Relaxed structures: amorphous Sn45Al26In18Ga11 oxide

A learned potential made each cell by melting and quenching, and DFT then relaxed it at 0 K.

A cell of the glass, with its volume free (Al9Ga4In7O62Sn16), relaxed in r2SCAN+rVV10:
98
Lattice="10.6835 0 0 0 10.6835 0 0 0 10.6835" pbc="T T T"
O 6.899 6.241 0.013
O 4.672 0.475 0.135
O 3.292 2.78 0.087
O 7.396 0.462 0.348
O 8.988 8.488 0.803
In 0.417 9.154 0.784
Sn 5.391 7.215 0.993
O 4.097 5.677 1.222
O 6.215 9.156 1.254
O 9.888 5.009 1.423
O 9.832 0.156 1.474
O 7.754 3.1 1.507
O 1.362 1.891 1.566
O 3.771 8.435 1.636
Ga 4.549 10.099 1.616
O 1.199 7.281 1.804
Sn 8.043 9.969 1.879
Sn 3.288 2.356 2.025
O 5.115 3.092 2.499
Al 8.858 4.013 2.591
Ga 10.535 6.304 2.704
O 6.228 6.515 2.727
O 1.421 9.881 2.719
O 3.947 0.657 2.803
Al 6.712 2.468 2.8
Sn 0.214 0.942 2.96
O 2.617 3.929 3.054
O 7.217 0.829 3.172
In 4.529 5.047 3.212
Sn 2.461 8.15 3.174
O 9.681 7.876 3.289
O 10.088 2.895 3.427
O 8.918 5.5 3.689
O 7.455 9.181 3.692
Sn 7.798 7.213 3.849
O 7.612 3.423 3.939
O 3.489 6.623 4.208
O 9.693 10.596 4.222
O 1.59 1.629 4.308
O 0.795 5.638 4.367
O 3.951 9.122 4.364
Sn 1.209 3.612 4.505
Al 7.924 0.083 4.67
In 3.12 0.303 4.71
O 1.536 8.015 4.998
O 5.089 4.327 5.114
In 10.328 8.803 5.102
Al 8.831 3.129 5.195
O 6.212 7.077 5.297
Al 4.527 7.81 5.412
Al 2.134 6.306 5.649
O 8.429 1.538 5.747
O 4.54 1.36 5.85
O 8.733 7.425 5.831
O 10.445 3.575 5.886
O 2.512 4.342 5.923
In 9.909 5.643 6.076
Sn 6.454 5.247 6.217
O 7.749 9.932 6.248
O 8.221 4.469 6.275
Sn 4.088 3.179 6.601
O 3.602 6.837 6.641
O 2.41 0.063 6.669
O 5.197 8.846 6.852
Ga 7.12 8.305 6.959
O 10.396 9.737 6.967
O 0.842 6.495 7.054
Ga 4.178 10.457 7.276
Sn 9.064 0.516 7.364
O 5.79 3.906 7.531
O 6.866 6.473 7.825
O 3.414 2.559 8.349
Sn 1.264 10.127 8.27
O 0.13 1.2 8.368
O 5.261 0.611 8.476
Sn 3.903 7.434 8.529
O 3.091 9.244 8.478
O 7.821 1.195 8.653
O 7.621 8.981 8.734
Al 0.699 6.932 8.773
O 4.53 5.585 9.179
Sn 6.383 4.831 9.29
O 0.31 8.581 9.328
O 8.282 4.18 9.528
O 9.999 6.102 9.463
O 2.265 6.679 9.474
Al 4.504 1.914 9.634
In 8.427 7.401 9.846
O 5.179 8.25 9.846
Sn 6.217 10.089 9.762
O 1.034 4.046 9.925
O 5.931 2.958 10.047
O 1.557 0.081 10.233
Sn 0.98 2.006 10.191
Sn 7.903 2.296 10.314
In 2.919 4.866 10.341
Al 9.961 4.495 10.351
O 9.844 2.644 10.672

A cell of the glass, with its volume free (Al10Ga4In6O64Sn17), relaxed in r2SCAN+rVV10:
101
Lattice="10.745 0 0 0 10.745 0 0 0 10.745" pbc="T T T"
O 4.395 0.405 0.032
Sn 7.965 8.584 0.277
O 1.645 1.398 0.612
Al 2.576 5.812 0.608
Sn 6.375 0.81 0.673
Ga 5.215 4.145 0.738
O 3.646 3.114 0.775
O 2.132 7.474 0.832
Sn 8.253 3.375 0.949
Sn 10.389 1.016 1.029
O 1.391 4.587 1.147
O 6.971 6.979 1.079
O 4.216 5.69 1.295
Ga 5.169 7.297 1.369
O 6.947 9.829 1.461
O 8.227 1.432 1.568
Sn 3.413 1.297 1.664
In 0.48 8.358 1.835
O 9.097 8.342 2.014
O 3.008 10.054 1.951
O 6.521 3.939 2.228
O 9.253 4.45 2.217
O 5.374 1.48 2.31
In 8.558 6.336 2.393
O 0.082 2.476 2.472
O 10.443 10.441 2.477
Al 0.252 4.44 2.597
O 0.003 6.323 2.888
O 4.814 7.975 3.058
In 8.504 9.931 3.298
O 2.805 2.016 3.427
Al 6.121 2.661 3.426
O 1.748 8.171 3.509
Sn 3.286 9.313 3.844
Sn 0.927 1.946 4.2
O 7.74 6.894 4.152
O 0.69 4.017 4.336
O 6.776 9.524 4.412
O 4.373 0.14 4.473
O 7.144 1.67 4.543
O 4.877 3.119 4.636
O 1.629 0.042 4.727
Sn 5.917 7.623 4.736
In 0.357 7.394 4.777
O 9.717 9.033 4.829
Al 3.72 1.742 5.02
O 10.021 1.221 5.237
O 8.728 4.13 5.222
O 5.972 5.613 5.417
O 4.067 8.267 5.447
Sn 6.083 0.147 5.67
O 10.025 6.109 5.847
O 2.278 2.296 5.928
Al 10.662 4.473 5.871
Sn 0.114 10.2 5.924
Al 5.359 4.107 6.024
Sn 7.999 5.931 5.973
Sn 8.459 2.375 6.159
O 1.294 8.607 6.353
O 7.01 7.734 6.491
O 4.737 1.377 6.604
O 7.831 0.425 6.701
O 6.687 3.298 6.882
O 1.458 4.977 6.913
O 10.265 3.19 7.015
O 4.149 4.583 7.235
In 3.171 8.496 7.327
O 5.41 9.771 7.375
Sn 2.541 3.335 7.582
Al 6.187 8.249 7.944
O 10.21 10.232 7.89
O 7.954 5.588 7.955
O 10.188 7.133 8.11
O 4.733 7.222 8.131
Ga 1.047 6.023 8.41
O 8.626 2.2 8.482
Sn 8.317 0.138 8.624
Sn 4.577 0.648 8.581
Al 4.28 5.628 8.708
O 3.073 10.045 8.772
O 3.786 2.422 8.857
Al 10.228 3.14 8.854
In 6.985 3.847 8.853
O 1.849 7.718 8.861
O 1.24 2.786 9.013
O 7.471 8.807 9.043
O 10.522 4.89 9.221
Sn 0.03 8.7 9.169
Al 9.148 6.014 9.255
O 6.498 0.572 9.363
O 2.7 5.338 9.558
O 5.449 4.935 9.761
O 8.199 4.839 10.337
O 9.522 7.415 10.427
O 9.204 10.315 10.371
O 9.936 2.609 10.625
O 6.498 2.767 10.702
Ga 1.916 3.143 10.717
O 4.727 8.329 10.681
Sn 2.986 9.223 10.716
O 0.936 9.603 10.736

A cell of the glass, with its volume free (Al9Ga4In7O62Sn16), relaxed in r2SCAN+rVV10:
98
Lattice="10.5393 0 0 0 10.5393 0 0 0 10.5393" pbc="T T T"
Sn 5.216 1.078 0.28
O 8.187 4.715 0.253
O 10.359 6.328 0.327
O 6.077 9.84 0.301
O 1.731 8.33 0.516
O 6.645 2.439 0.996
O 3.679 0.024 1.134
O 4.036 2.564 1.118
Sn 10.047 4.323 1.063
O 5.426 5.26 1.114
Al 2.592 1.449 1.493
O 1.482 3.862 1.491
Al 10.427 9.948 1.526
O 8.744 10.506 1.485
O 9.587 2.527 1.645
O 7.856 7.009 1.646
Al 0.8 7.143 1.581
Sn 3.585 8.591 1.618
In 7.232 9.099 1.956
O 1.124 0.505 2.066
Sn 5.261 3.612 2.329
Ga 6.259 6.384 2.352
O 5.371 8.007 2.368
O 10.403 8.406 2.453
O 2.378 7.009 2.567
Sn 8.237 1.556 2.699
O 10.523 5.796 2.78
O 6.578 0.338 3.004
O 2.928 1.679 3.33
O 3.849 4.57 3.396
In 1.867 4.739 3.369
O 3.232 9.376 3.52
O 6.272 5.019 3.566
Sn 1.056 1.334 3.894
O 7.831 8.252 3.903
O 9.705 0.667 4.039
O 5.505 2.486 4.023
O 8.425 3.154 3.964
Sn 9.469 7.101 3.981
In 4.612 0.549 4.149
O 0.693 3.257 4.291
Sn 2.726 7.68 4.487
Al 4.823 5.026 4.861
O 4.467 6.776 4.896
O 1.668 6.082 5.122
Al 9.806 3.81 5.177
O 8.996 5.456 5.152
Al 7.187 9.008 5.345
In 7.025 2.988 5.41
O 5.513 9.651 5.51
O 10.13 8.075 5.586
O 1.148 0.307 5.652
O 7.851 10.515 5.873
O 3.578 4.293 6.02
Sn 9.721 0.37 6.179
O 6.086 4.737 6.159
O 9.206 2.41 6.276
O 2.872 8.545 6.261
O 3.833 0.93 6.371
O 6.962 7.663 6.462
In 4.887 7.695 6.701
O 0.259 4.303 6.766
Ga 2.514 10.259 6.781
In 7.745 5.799 6.898
O 6.197 2.092 6.983
Sn 2.059 5.221 7.007
Sn 5.605 0.25 7.339
Al 10.181 7.82 7.336
In 4.453 3.115 7.586
O 9.824 9.533 7.747
O 1.162 7.011 7.919
O 3.752 6.453 8.019
O 0.301 1.335 8.062
Sn 9.842 3.101 8.155
O 8.123 4.16 8.156
O 9.05 6.8 8.218
O 4.939 9.067 8.246
O 2.588 3.737 8.342
O 7.14 10.099 8.439
O 2.193 9.815 8.578
O 4.744 1.309 8.938
O 5.542 4.046 9.202
Sn 2.488 7.774 9.223
Al 1.269 0.6 9.356
O 8.466 1.91 9.35
O 6.463 6.905 9.4
Al 6.331 8.763 9.417
Sn 8.837 10.438 9.404
Ga 7.269 3.42 9.746
O 0.204 3.903 9.727
Sn 4.745 5.792 9.851
Ga 2.06 3.789 10.153
Sn 8.45 6.66 10.182
O 8.185 8.66 10.165
O 2.03 1.809 10.347
O 2.77 5.591 10.284
O 0.068 10.256 10.307
O 4.193 7.814 10.367

A cell of the glass, with its volume free (Al10Ga4In6O64Sn17), relaxed in r2SCAN+rVV10:
101
Lattice="10.7039 0 0 0 10.7039 0 0 0 10.7039" pbc="T T T"
Al 2.677 4.094 0.049
Sn 7.787 5.063 0.209
O 6.021 6.056 0.337
O 9.563 4.334 0.421
O 2.402 5.803 0.446
O 2.518 8.265 0.382
Sn 0.347 5.6 0.707
O 5.015 8.468 0.729
O 0.651 10.185 0.797
O 8.132 1.283 0.895
O 7.827 8.974 0.898
In 4.501 10.559 1.16
Sn 1.258 1.431 1.262
O 2.275 3.173 1.496
O 10.577 7.505 1.458
Sn 3.871 6.995 1.553
O 7.072 3.823 1.714
O 4.398 5.01 1.897
Sn 1.459 8.766 2.029
O 10.348 2.323 2.107
Al 8.489 2.647 2.077
O 8.144 6.158 2.109
Al 7.793 0.059 2.194
Sn 8.857 8.128 2.419
O 6.115 10.273 2.43
O 3.26 9.607 2.648
O 4.144 1.411 2.754
O 0.233 5.127 2.759
Sn 6.239 5.396 2.795
O 2.371 7.042 2.844
O 9.347 10.062 2.795
In 3.771 3.375 3.044
O 5.232 7.195 3.128
O 1.448 0.949 3.296
O 7.748 1.495 3.279
O 8.866 3.672 3.526
Ga 5.762 8.934 3.636
Al 9.109 5.41 3.726
Sn 0.25 3.264 3.824
O 0.861 8.838 3.91
O 7.505 8.559 3.957
O 9.619 7.106 4.081
Sn 3.217 0.291 4.167
O 5.266 4.313 4.252
In 0.972 6.707 4.297
O 2.169 3.563 4.475
O 7.464 5.721 4.488
In 10.604 10.541 4.553
Ga 8.251 2.278 4.835
O 4.924 10.021 4.988
O 10.118 1.857 5.077
O 10.262 4.874 5.113
O 4.061 1.825 5.507
In 8.295 7.679 5.668
O 2.053 10.454 5.759
O 7.395 3.535 5.945
Sn 6.071 5.148 5.883
O 9.43 9.461 6.01
O 7.561 1.012 6.069
O 6.256 7.167 6.177
O 1.34 6.461 6.327
Sn 2.887 3.256 6.364
Sn 5.573 0.632 6.453
O 3.937 5.037 6.54
Al 10.543 5.237 6.805
O 3.666 8.142 6.758
Al 2.956 6.508 6.956
O 1.142 3.99 7.074
O 9.431 6.638 7.249
Al 2.762 9.661 7.155
O 6.682 9.745 7.336
Ga 5.48 8.328 7.382
Sn 8.641 10.576 7.431
O 10.554 0.768 7.794
O 5.564 2.206 7.775
O 4.125 10.619 7.823
Sn 7.541 3.199 7.888
O 9.51 3.867 7.906
O 6.431 4.941 7.852
O 2.484 2.123 8.023
Sn 0.428 2.754 8.544
O 1.748 9.1 8.576
O 8.035 1.317 8.714
O 3.085 6.435 8.7
Al 9.517 7.365 8.876
O 9.457 9.196 8.891
O 5.671 7.585 9.001
Sn 4.1 1.632 9.169
In 4.982 5.539 9.209
Sn 0.365 10.327 9.464
O 0.348 6.844 9.604
Al 2.01 7.491 9.608
O 4.08 3.673 9.799
O 7.173 3.406 9.859
O 1.149 4.066 9.9
O 8.228 6.783 9.904
O 0.284 1.533 10.15
Al 7.18 1.645 10.237
O 5.597 0.924 10.334
Ga 6.625 7.913 10.608
O 2.933 0.835 10.684

A cell of the glass, with its volume free (Al9Ga4In7O62Sn16), relaxed in r2SCAN+rVV10:
98
Lattice="10.5523 0 0 0 10.5523 0 0 0 10.5523" pbc="T T T"
O 1.423 1.962 0.035
O 4.016 0.476 0.097
Sn 1.477 4.065 0.151
O 1.93 5.954 0.227
Al 8.719 7.152 0.712
O 9.661 10.479 0.674
Ga 10.244 1.721 0.872
Al 5.102 4.179 0.891
O 10.277 3.693 1.102
Sn 3.096 1.814 1.235
O 10.37 7.743 1.206
In 3.162 9.338 1.165
Sn 8.368 4.107 1.294
O 7.384 8.281 1.315
Al 1.247 6.814 1.571
Sn 5.585 7.176 1.591
Sn 7.795 10.311 1.573
O 8.308 1.981 1.869
O 4.819 2.644 1.903
O 2.278 3.472 2.017
O 4.364 5.414 1.988
O 8.551 5.978 2.163
O 2.485 7.778 2.347
O 4.853 8.877 2.29
O 2.593 0.334 2.486
O 0.258 1.482 2.708
O 6.75 4.099 2.665
O 6.175 0.451 2.839
O 1.192 5.723 2.973
Sn 3.101 4.625 3.419
O 8.639 10.195 3.365
O 6.206 7.044 3.495
Sn 5.868 2.367 3.596
Al 1.257 0.447 3.789
Sn 9.145 1.811 3.795
O 9.204 3.919 3.75
Sn 7.537 5.614 3.859
Sn 5.561 9.452 4.039
O 0.881 9.187 4.081
Sn 2.303 7.748 4.364
Sn 0.124 5.072 4.549
O 4.582 3.613 4.56
O 3.617 6.195 4.558
In 9.38 8.708 4.603
O 1.709 3.807 4.763
O 9.105 6.57 4.821
O 7.422 2.055 4.866
O 3.749 9.049 4.932
O 10.313 0.751 5.032
O 2.338 1.231 5.004
O 7.001 8.933 5.282
O 5.245 0.557 5.366
O 1.122 6.632 5.524
O 6.947 5.241 5.708
Al 2.19 2.735 6.149
In 4.825 5.328 6.065
Sn 3.432 0.06 6.261
O 10.032 4.4 6.366
In 6.954 0.848 6.623
O 9.207 9.17 6.617
Ga 8.589 5.665 6.808
O 1.682 9.72 6.785
Ga 6.447 8.133 6.862
Sn 10.475 0.208 6.963
O 2.953 4.36 7.047
O 4.864 7.266 6.979
O 3.483 1.875 7.105
O 0.808 2.067 7.241
O 8.815 1.363 7.375
In 1.316 5.762 7.5
O 10.023 6.629 7.7
O 7.621 7.069 7.781
O 6.514 9.707 7.87
Sn 9.775 3.114 8.04
O 8.061 4.212 7.993
Al 9.229 8.112 8.113
O 5.363 4.949 8.212
O 3.706 9.808 8.17
O 2.409 7.316 8.327
In 4.302 3.142 8.41
O 6.02 1.753 8.455
Al 1.989 9.047 8.493
O 0.105 9.479 8.619
O 0.668 4.256 8.888
In 4.284 6.778 8.967
Ga 7.006 5.166 9.206
Sn 5.29 10.183 9.381
Al 7.265 2 9.751
O 9.014 2.318 9.819
O 8.963 8.227 9.835
O 3.703 3.566 10.339
O 4.803 8.354 10.301
O 1.715 9.121 10.305
O 8.389 5.595 10.358
Al 10.449 9.098 10.439
O 6.867 0.412 10.473
O 6.654 3.513 10.543
O 5.666 5.862 10.551

A cell of the glass, with its volume free (Al10Ga4In6O62Sn16), relaxed in r2SCAN+rVV10:
98
Lattice="10.5457 0 0 0 10.5457 0 0 0 10.5457" pbc="T T T"
Sn 6.311 6.166 0.038
O 4.209 9.989 0.206
In 7.492 0.439 0.292
O 8.33 7.127 0.519
In 3.295 3.75 0.692
O 7.516 4.578 0.761
O 9.564 0.091 0.867
In 10.242 2.11 0.864
Ga 9.142 5.476 0.884
Ga 1.904 9.155 0.953
O 6.217 1.779 1.155
O 0.45 7.953 1.18
O 3.3 1.608 1.396
O 3.147 7.834 1.38
Sn 5.111 8.69 1.657
O 7.028 9.509 1.71
Sn 1.645 6.425 1.888
O 5.809 6.622 1.911
In 8.964 8.668 1.872
Sn 6.953 3.328 2.27
Al 4.905 1.498 2.418
O 8.889 2.671 2.426
O 4.88 3.466 2.365
O 2.444 4.682 2.351
O 10.188 5.524 2.361
O 0.902 2.029 2.607
O 1.654 10.019 2.579
Al 2.355 1.041 2.773
O 4.414 10.35 2.893
O 6.284 1.897 3.676
O 7.372 4.721 3.677
O 8.143 7.164 3.694
O 5.44 8.307 3.706
O 9.843 9.082 3.671
O 1.871 7.299 3.803
Sn 6.195 6.439 3.904
Sn 10.146 2.283 4.033
In 3.538 3.909 3.991
Ga 9.135 5.426 3.998
O 3.298 1.851 4.051
Ga 1.133 9.012 4.064
O 4.395 5.723 4.43
Al 4.33 9.394 4.553
O 10.112 4.035 4.824
O 2.596 9.859 5.018
Sn 6.886 0.822 5.135
O 9.014 1.074 5.106
Al 2.909 6.573 5.13
O 2.198 4.871 5.239
Sn 8.968 8.154 5.305
O 0.962 1.59 5.456
O 9.878 6.351 5.494
O 4.991 0.14 5.587
O 7.488 9.547 5.647
O 3.976 7.952 5.741
O 0.169 9.203 5.901
Sn 2.988 1.046 6.038
O 6.599 6.531 5.96
Al 10.464 0.424 6.311
Sn 0.617 4.991 6.392
O 1.756 6.917 6.536
O 7.927 4.284 6.639
O 4.019 2.582 6.686
Al 5.299 7.438 6.747
O 6.992 1.455 7.03
O 8.578 8.07 7.281
O 1.47 0.137 7.427
Al 6.598 5.187 7.412
Sn 1.699 8.674 7.378
O 4.852 5.954 7.631
O 9.338 0.497 7.682
O 5.792 8.771 7.739
Sn 7.504 9.851 7.749
O 10.345 3.746 7.843
Sn 8.364 2.926 7.994
O 1.956 4.913 8.082
Sn 5.167 1.971 8.237
O 3.888 0.274 8.384
O 6.372 3.578 8.499
O 3.246 8.148 8.653
O 7.324 6.139 8.806
O 0.328 8.306 8.84
Sn 3.321 6.123 8.967
O 6.291 0.313 9.14
Sn 9.035 7.318 9.078
Al 4.761 9.312 9.139
Al 0.781 4.49 9.348
In 10.329 10.315 9.401
O 8.386 9.261 9.513
O 3.826 2.466 9.661
O 9.915 5.541 9.735
O 8.762 2.085 9.784
Al 3.265 0.846 10.171
O 5.521 7.992 10.241
O 1.642 0.045 10.324
O 4.567 5.214 10.257
O 1.112 3.175 10.446
O 1.932 5.678 10.45
